Relaxed structures from a DFT study of the aqueous equilibrium [Si(C3H2O4)(OH)3]⁻ + H2O ⇌ [Si(C3H2O4)(OH)4]²⁻ + H⁺; ligand, in any protonation state: malonate

They can include metastable forms and fragments. Learned potentials proposed many of the starting structures.

A dissolved species (3 C, 6 H, 8 O and 1 Si atoms, charge -2, singlet), relaxed in B3LYP-D4 in a continuum of water:
18
pbc="F F F"
Si -1.648 -0.754 0.258
O -0.214 0.249 -0.794
C 0.514 1.222 -0.385
O 0.113 2.11 0.403
C 1.948 1.217 -0.864
C 2.808 0.176 -0.111
O 4.051 0.25 -0.283
O 2.228 -0.683 0.614
H 2.408 2.207 -0.742
H 1.982 0.949 -1.932
O -0.369 -1.546 0.97
O -2.136 -1.151 -1.296
O -2.117 0.694 0.935
O -2.883 -1.706 0.981
H -1.445 1.404 0.813
H 0.533 -1.196 0.774
H -2.878 -1.69 1.947
H -2.896 -1.751 -1.286

A dissolved species (3 C, 4 H, 7 O and 1 Si atoms, charge -2, singlet), relaxed in B3LYP-D4 in a continuum of water:
15
pbc="F F F"
Si -1.26 1.185 0.485
O -1.148 -0.536 0.309
C -0.362 -1.32 -0.406
O -0.584 -2.524 -0.464
C 0.834 -0.704 -1.106
C 2.093 -0.785 -0.204
O 2.115 -0.037 0.82
O 3 -1.579 -0.536
H 1.014 -1.265 -2.029
H 0.64 0.349 -1.351
O -2.442 1.318 1.643
O 0.109 1.589 1.293
O -1.571 1.871 -0.885
H -3.342 1.436 1.306
H 0.905 1.001 1.125

A dissolved species (3 C, 4 H, 7 O and 1 Si atoms, charge -2, singlet), relaxed in B3LYP-D4 in a continuum of water:
15
pbc="F F F"
Si -1.587 0.42 0.825
O 0.092 0.72 1.13
C 1.151 0.792 0.345
O 2.239 1.112 0.809
C 0.996 0.436 -1.121
C 1.35 -1.052 -1.367
O 0.57 -1.919 -0.869
O 2.376 -1.307 -2.036
H 1.677 1.07 -1.699
H -0.036 0.613 -1.456
O -2.201 1.493 -0.128
O -1.619 -1.161 0.374
O -2.227 0.49 2.352
H -0.808 -1.487 -0.12
H -1.973 -0.219 2.961

A dissolved species (3 C, 4 H, 7 O and 1 Si atoms, charge -2, singlet), relaxed in B3LYP-D4 in a continuum of water:
15
pbc="F F F"
Si -0.052 -1.819 -0.291
O 0.918 3.254 0.211
C 0.804 2.037 -0.052
O 1.072 1.503 -1.171
C 0.292 1.097 1.07
C -1.093 0.574 0.74
O -1.201 -0.589 0.125
O -2.097 1.225 1.004
H 1.004 0.268 1.189
H 0.229 1.657 2.009
O 0.635 -2.419 0.976
O 0.881 -1.105 -1.441
O -1.011 -2.922 -1.073
H -1.37 -2.653 -1.931
H 0.99 -0.11 -1.364

A dissolved species with 12 outer waters (3 C, 30 H, 20 O and 1 Si atoms, charge -2, singlet), relaxed in B3LYP-D4 in a continuum of water:
54
pbc="F F F"
Si -1.657 0.46 0.625
O -0.349 1.458 -0.44
C 0.367 2.473 -0.108
O -0.011 3.364 0.68
C 1.743 2.509 -0.731
C 2.636 1.343 -0.287
O 3.781 1.29 -0.821
O 2.211 0.524 0.574
H 2.258 3.451 -0.494
H 1.645 2.447 -1.827
O -0.343 -0.298 1.332
O -2.182 -0.048 -0.876
O -2.18 1.926 1.268
O -2.819 -0.48 1.471
H -1.541 2.664 1.113
H 0.543 0.012 1.033
H -2.734 -0.492 2.447
H -2.692 -0.889 -0.844
O 4.213 1.833 -3.512
H 4.015 1.742 -2.553
H 4.692 1.003 -3.722
O -4.875 2.472 0.549
H -5.194 1.545 0.622
H -3.925 2.391 0.776
O -3.155 2.255 3.789
H -2.831 2.153 2.858
H -4.094 2.478 3.701
O -2.701 -0.399 4.289
H -2.931 0.562 4.248
H -3.48 -0.829 4.671
O 1.251 -2.929 -1.325
H 2.019 -2.631 -0.762
H 1.559 -3.711 -1.807
O -0.744 -2.999 0.591
H -0.054 -3.09 -0.106
H -0.592 -2.094 0.945
O -3.084 -2.69 -0.839
H -3.824 -2.824 -0.227
H -2.273 -2.879 -0.3
O 5.325 -0.886 -1.07
H 4.788 -0.062 -0.897
H 6.145 -0.772 -0.566
O -0.218 -0.943 -2.698
H -0.86 -0.597 -2.04
H 0.304 -1.617 -2.215
O 3.169 -2.023 0.331
H 4.01 -1.854 -0.145
H 2.831 -1.107 0.497
O -5.406 -0.289 0.813
H -5.92 -0.509 1.604
H -4.452 -0.402 1.084
O 5.561 -0.659 -3.811
H 5.563 -0.798 -2.833
H 6.494 -0.555 -4.051
